Relaxed structures: Pmn21 Ag3PS4(100) on R-3m KYS2(0001)

3 cells of Ag3PS4(100) on 10 of KYS2(0001), with [010] along [1-100]; the film is strained by +3.4% and +1.7% in the plane and −2.7% along its normal. The learned potential PET-MAD placed the film on the substrate, for up to three pairs of terminations. DFT then relaxed up to 6 Å on each side of the interface, with the rest of the substrate held and the rest of the film rigid, and the same atoms of each slab alone.

The interface (54 Ag, 30 K, 18 P, 132 S and 30 Y atoms), relaxed in r2SCAN+rVV10:
264
Lattice="-6.0398 -3.4871 0 10.0664 -17.4354 0 0 0 57.6" pbc="T T F"
K 6.013 -17.452 6.623
K 4 -13.965 6.623
K 1.987 -10.478 6.623
K -0.027 -6.991 6.623
K -2.04 -3.504 6.623
S 4.032 -18.593 8.499
S 2.018 -15.106 8.499
S 6.031 -15.115 8.462
S 0.005 -11.619 8.499
S 4.018 -11.628 8.462
S -2.008 -8.132 8.499
S 2.004 -8.141 8.462
S -0.009 -4.654 8.462
S -4.022 -4.645 8.499
S -2.022 -1.166 8.462
Y 8.068 -16.266 9.939
Y 6.055 -12.779 9.939
Y 4.042 -9.292 9.939
Y 2.029 -5.805 9.939
Y 0.015 -2.318 9.939
Y 4.005 -16.285 9.987
Y 1.992 -12.798 9.987
Y -0.021 -9.311 9.987
Y -2.035 -5.824 9.987
Y -4.048 -2.337 9.987
S 6.055 -17.425 11.452
S 8.037 -13.956 11.454
S 4.041 -13.938 11.452
S 2.028 -10.451 11.452
S 6.023 -10.469 11.454
S 0.015 -6.964 11.452
S 4.01 -6.982 11.454
S -1.998 -3.477 11.452
S 1.997 -3.495 11.454
S -0.016 -0.008 11.454
K 4.027 -18.598 13.584
K 2.013 -15.111 13.584
K 6.04 -15.111 13.584
K 0 -11.624 13.584
K 4.027 -11.624 13.584
K -2.013 -8.136 13.584
K 2.013 -8.136 13.584
K -4.026 -4.649 13.584
K 0 -4.649 13.584
K -2.013 -1.162 13.584
S 4.027 -16.273 15.735
S 8.053 -16.273 15.735
S 2.013 -12.786 15.735
S 6.04 -12.786 15.735
S 0 -9.299 15.735
S 4.027 -9.299 15.735
S -2.013 -5.812 15.735
S 2.013 -5.812 15.735
S -4.027 -2.325 15.735
S 0 -2.325 15.735
Y 6.04 -17.435 17.22
Y 4.027 -13.948 17.22
Y 8.053 -13.948 17.22
Y 2.013 -10.461 17.22
Y 6.04 -10.461 17.22
Y 0 -6.974 17.22
Y 4.027 -6.974 17.22
Y -2.013 -3.487 17.22
Y 2.013 -3.487 17.22
Y 0 0 17.22
S 4.027 -18.598 18.705
S 2.013 -15.111 18.705
S 6.04 -15.111 18.705
S 0 -11.624 18.705
S 4.027 -11.624 18.705
S -2.013 -8.136 18.705
S 2.013 -8.136 18.705
S -4.026 -4.649 18.705
S 0 -4.649 18.705
S -2.013 -1.162 18.705
K 4.027 -16.273 20.856
K 8.053 -16.273 20.856
K 2.013 -12.786 20.856
K 6.04 -12.786 20.856
K 0 -9.299 20.856
K 4.027 -9.299 20.856
K -2.013 -5.812 20.856
K 2.013 -5.812 20.856
K -4.027 -2.325 20.856
K 0 -2.325 20.856
S 2.025 -17.406 23.026
S 6.027 -17.425 22.99
S 0.024 -13.953 23.026
S 4.018 -13.951 23.024
S 1.997 -10.477 22.979
S -0.043 -6.981 22.987
S 4.017 -6.962 22.983
S -6.016 -3.482 22.984
S -2.021 -3.513 22.983
S 2.009 -3.498 23.019
Y 8.058 -18.582 24.445
Y 1.978 -8.136 24.434
Y 4.03 -18.604 24.535
Y 2.037 -15.131 24.547
Y 6.07 -15.122 24.5
Y -0.023 -11.603 24.487
Y 4.039 -11.617 24.456
Y -2.037 -8.166 24.512
Y -4.047 -4.636 24.498
Y -0.01 -4.649 24.462
S 8.074 -16.288 25.873
S 3.99 -9.275 25.859
S 4.062 -16.259 26.028
S 2.002 -12.767 26.036
S 6.024 -12.756 26.017
S -0.006 -9.282 25.951
S 1.966 -5.862 25.964
S -2.035 -5.822 26.024
S -3.979 -2.348 25.951
S -0.011 -2.341 25.95
Ag 5.946 -10.46 27.144
Ag 1.948 -3.605 27.105
K 6.244 -17.489 27.849
K 2.067 -10.31 27.931
K 4.071 -13.909 28.08
K -0.105 -7.019 28.109
K -1.911 -3.449 28.067
S 7.66 -15.066 29.34
S 5.047 -9.385 29.327
S 1.888 -3.322 29.613
Ag 3.74 -17.734 29.956
S 8.55 -18.16 30.296
S 2.272 -6.608 30.427
S 5.706 -12.382 30.548
P 7.571 -16.468 30.812
S 2.549 -11.072 30.836
P 4.597 -10.64 30.818
S -0.753 -5.051 30.794
P 1.337 -4.798 30.856
S 5.491 -16.687 31.149
Ag 1.501 -8.825 31.386
Ag 4.559 -14.287 31.519
Ag -1.762 -2.852 31.584
Ag -1.627 -6.798 32.368
Ag 1.517 -12.644 32.496
Ag 3.733 -7.517 32.527
Ag 4.761 -18.692 32.619
S 8.251 -15.664 32.611
S 5.064 -9.723 32.638
Ag 7.01 -13.427 32.724
S -0.628 -9.113 32.829
S 1.933 -4.175 32.757
S -4.072 -3.438 32.841
S 2.579 -14.957 32.908
Ag 0.57 -2.126 33.181
S -1.625 -1.818 34.425
S 5.084 -13.444 34.517
S 1.797 -7.635 34.478
S -1.87 -5.265 34.543
P -2.883 -3.5 34.542
S 4.81 -16.894 34.57
P 3.822 -15.097 34.563
S 1.518 -11.046 34.579
Ag 4.078 -11.047 34.577
P 0.514 -9.265 34.556
Ag 7.353 -16.904 34.682
Ag 0.66 -5.352 34.669
S 2.611 -15.033 36.218
Ag 6.947 -13.544 36.217
S -0.744 -9.221 36.218
Ag 3.591 -7.732 36.217
S -4.1 -3.409 36.218
Ag 0.236 -1.921 36.217
Ag 5.008 -18.546 36.593
S 8.47 -15.538 36.571
Ag 1.652 -12.734 36.593
S 5.115 -9.727 36.571
Ag -1.703 -6.922 36.593
S 1.76 -3.915 36.571
S 5.825 -16.805 38.236
P 7.888 -16.622 38.234
Ag 4.157 -14.759 38.234
S 5.545 -12.593 38.235
S 2.47 -10.993 38.236
P 4.533 -10.81 38.234
Ag 0.802 -8.947 38.234
S 2.189 -6.781 38.235
S -0.886 -5.181 38.236
P 1.178 -4.998 38.234
Ag -2.553 -3.135 38.234
S -1.166 -0.969 38.235
Ag 5.003 -18.547 39.88
S 8.467 -15.539 39.901
Ag 1.647 -12.735 39.88
S 5.111 -9.728 39.901
Ag -1.708 -6.923 39.88
S 1.756 -3.916 39.901
S 2.615 -15.033 40.252
Ag 6.952 -13.54 40.255
S -0.74 -9.221 40.252
Ag 3.596 -7.728 40.255
S -4.096 -3.409 40.252
Ag 0.241 -1.916 40.255
S 4.894 -16.848 41.911
Ag 7.432 -16.747 41.912
P 3.854 -15.085 41.912
S 5.047 -13.403 41.908
S 1.539 -11.036 41.911
Ag 4.076 -10.935 41.912
P 0.499 -9.273 41.912
S 1.691 -7.591 41.908
S -1.816 -5.224 41.911
Ag 0.721 -5.123 41.912
P -2.857 -3.461 41.912
S -1.664 -1.779 41.908
S 2.611 -15.033 43.568
Ag 6.947 -13.544 43.568
S -0.744 -9.221 43.568
Ag 3.591 -7.732 43.568
S -4.1 -3.409 43.568
Ag 0.236 -1.921 43.568
Ag 5.008 -18.546 43.944
S 8.47 -15.538 43.921
Ag 1.652 -12.734 43.944
S 5.115 -9.727 43.921
Ag -1.703 -6.922 43.944
S 1.76 -3.915 43.921
S 5.825 -16.805 45.586
P 7.888 -16.622 45.585
Ag 4.157 -14.759 45.584
S 5.545 -12.593 45.586
S 2.47 -10.993 45.586
P 4.533 -10.81 45.585
Ag 0.802 -8.947 45.584
S 2.189 -6.781 45.586
S -0.886 -5.181 45.586
P 1.178 -4.998 45.585
Ag -2.553 -3.135 45.584
S -1.166 -0.969 45.586
S 8.427 -15.54 47.279
S 5.071 -9.729 47.279
S 1.716 -3.917 47.279
Ag 4.902 -18.412 47.421
Ag 1.547 -12.6 47.421
Ag -1.809 -6.789 47.421
Ag 7.07 -13.438 47.517
Ag 3.715 -7.626 47.517
Ag 0.359 -1.815 47.517
S 2.656 -14.935 47.621
S -0.7 -9.123 47.621
S -4.055 -3.311 47.621
Ag 7.007 -17.002 48.77
Ag 3.651 -11.19 48.77
Ag 0.296 -5.378 48.77
S 5.023 -13.327 49.126
S 1.668 -7.516 49.126
S -1.688 -1.704 49.126
P 3.78 -15.003 49.39
P 0.425 -9.192 49.39
P -2.931 -3.38 49.39
S 4.72 -16.796 49.636
S 1.365 -10.985 49.636
S -1.991 -5.173 49.636
Ag 6.866 -12.516 50.34
Ag 3.51 -6.705 50.34
Ag 0.155 -0.893 50.34
S 2.609 -14.608 50.996
S -0.746 -8.796 50.996
S -4.102 -2.984 50.996

The strained slab of Pmn21 Ag3PS4(100) alone (54 Ag, 18 P and 72 S atoms), relaxed in r2SCAN+rVV10:
144
Lattice="-6.0398 -3.4871 0 10.0664 -17.4354 0 0 0 35.84" pbc="T T F"
S 8.329 -15.771 6.947
S 4.781 -9.337 7.119
S 1.876 -3.444 7.408
Ag 4.187 -18.084 7.739
Ag 0.881 -12.03 7.726
Ag 0.084 -2.014 8.073
S 5.596 -12.33 8.341
S 2.555 -6.517 8.392
S -0.618 -5.514 8.424
P 7.692 -16.611 8.664
P 4.553 -10.594 8.68
P 1.353 -4.891 8.739
S 5.595 -16.509 8.805
S -1.968 -1.172 8.877
S 2.473 -10.803 8.952
Ag 4.394 -14.222 9.274
Ag 1.344 -8.486 9.265
Ag -2.234 -4.013 9.371
S 8.33 -15.524 10.347
Ag -1.797 -6.834 10.301
Ag 4.884 -18.478 10.475
Ag 6.884 -13.397 10.455
Ag 1.628 -12.678 10.486
S 5.116 -9.71 10.49
Ag 3.712 -7.554 10.584
S 1.742 -4.099 10.645
S 2.596 -14.995 10.805
S -0.629 -9.12 10.761
S -4.15 -3.377 10.799
Ag 0.334 -2.03 10.953
Ag 7.463 -16.712 12.424
S 5.104 -13.422 12.406
S 1.792 -7.609 12.425
S -1.882 -5.229 12.434
S 4.888 -16.846 12.483
P 3.849 -15.077 12.467
S 1.555 -11.024 12.518
Ag 4.119 -11.01 12.462
P 0.525 -9.253 12.471
P -2.878 -3.442 12.467
S -1.67 -1.759 12.454
Ag 0.647 -5.34 12.608
S 2.624 -15.02 14.13
Ag 6.96 -13.532 14.129
S -0.731 -9.208 14.13
Ag 3.604 -7.72 14.129
S -4.087 -3.397 14.13
Ag 0.249 -1.908 14.129
Ag 5.021 -18.534 14.505
S 8.483 -15.526 14.483
Ag 1.665 -12.722 14.505
S 5.128 -9.714 14.483
Ag -1.69 -6.91 14.505
S 1.773 -3.902 14.483
S 5.838 -16.793 16.148
P 7.901 -16.61 16.146
Ag 4.17 -14.746 16.145
S 5.558 -12.581 16.148
S 2.483 -10.981 16.148
P 4.546 -10.798 16.146
Ag 0.815 -8.934 16.145
S 2.202 -6.769 16.148
S -0.873 -5.169 16.148
P 1.19 -4.986 16.146
Ag -2.541 -3.123 16.145
S -1.153 -0.957 16.148
Ag 5.016 -18.535 17.792
S 8.48 -15.527 17.813
Ag 1.66 -12.723 17.792
S 5.124 -9.715 17.813
Ag -1.695 -6.911 17.792
S 1.769 -3.903 17.813
S 2.628 -15.02 18.164
Ag 6.965 -13.528 18.167
S -0.727 -9.209 18.164
Ag 3.609 -7.716 18.167
S -4.083 -3.397 18.164
Ag 0.254 -1.904 18.167
S 4.907 -16.836 19.823
Ag 7.445 -16.734 19.825
P 3.867 -15.073 19.824
S 5.06 -13.391 19.82
S 1.552 -11.024 19.823
Ag 4.089 -10.922 19.825
P 0.511 -9.261 19.824
S 1.704 -7.579 19.82
S -1.803 -5.212 19.823
Ag 0.734 -5.111 19.825
P -2.844 -3.449 19.824
S -1.651 -1.767 19.82
S 2.624 -15.02 21.48
Ag 6.96 -13.532 21.48
S -0.731 -9.208 21.48
Ag 3.604 -7.72 21.48
S -4.087 -3.397 21.48
Ag 0.249 -1.908 21.48
S 8.483 -15.526 21.834
S 5.128 -9.714 21.834
S 1.773 -3.902 21.834
Ag 5.021 -18.534 21.855
Ag 1.665 -12.722 21.855
Ag -1.69 -6.91 21.855
S 5.838 -16.793 23.498
P 7.901 -16.61 23.497
Ag 4.17 -14.746 23.496
S 5.558 -12.581 23.498
S 2.483 -10.981 23.498
P 4.546 -10.798 23.497
Ag 0.815 -8.934 23.496
S 2.202 -6.769 23.498
S -0.873 -5.169 23.498
P 1.19 -4.986 23.497
Ag -2.541 -3.123 23.496
S -1.153 -0.957 23.498
S 8.44 -15.528 25.191
S 5.084 -9.716 25.191
S 1.729 -3.904 25.191
Ag 4.915 -18.4 25.333
Ag 1.56 -12.588 25.333
Ag -1.796 -6.776 25.333
Ag 7.083 -13.426 25.43
Ag 3.728 -7.614 25.43
Ag 0.372 -1.802 25.43
S 2.669 -14.923 25.533
S -0.687 -9.111 25.533
S -4.042 -3.299 25.533
Ag 7.02 -16.989 26.682
Ag 3.664 -11.178 26.682
Ag 0.309 -5.366 26.682
S 5.036 -13.315 27.038
S 1.681 -7.503 27.038
S -1.675 -1.691 27.038
P 3.793 -14.991 27.302
P 0.438 -9.179 27.302
P -2.918 -3.367 27.302
S 4.733 -16.784 27.548
S 1.377 -10.972 27.548
S -1.978 -5.16 27.548
Ag 6.878 -12.504 28.252
Ag 3.523 -6.692 28.252
Ag 0.168 -0.88 28.252
S 2.622 -14.596 28.908
S -0.733 -8.784 28.908
S -4.089 -2.972 28.908
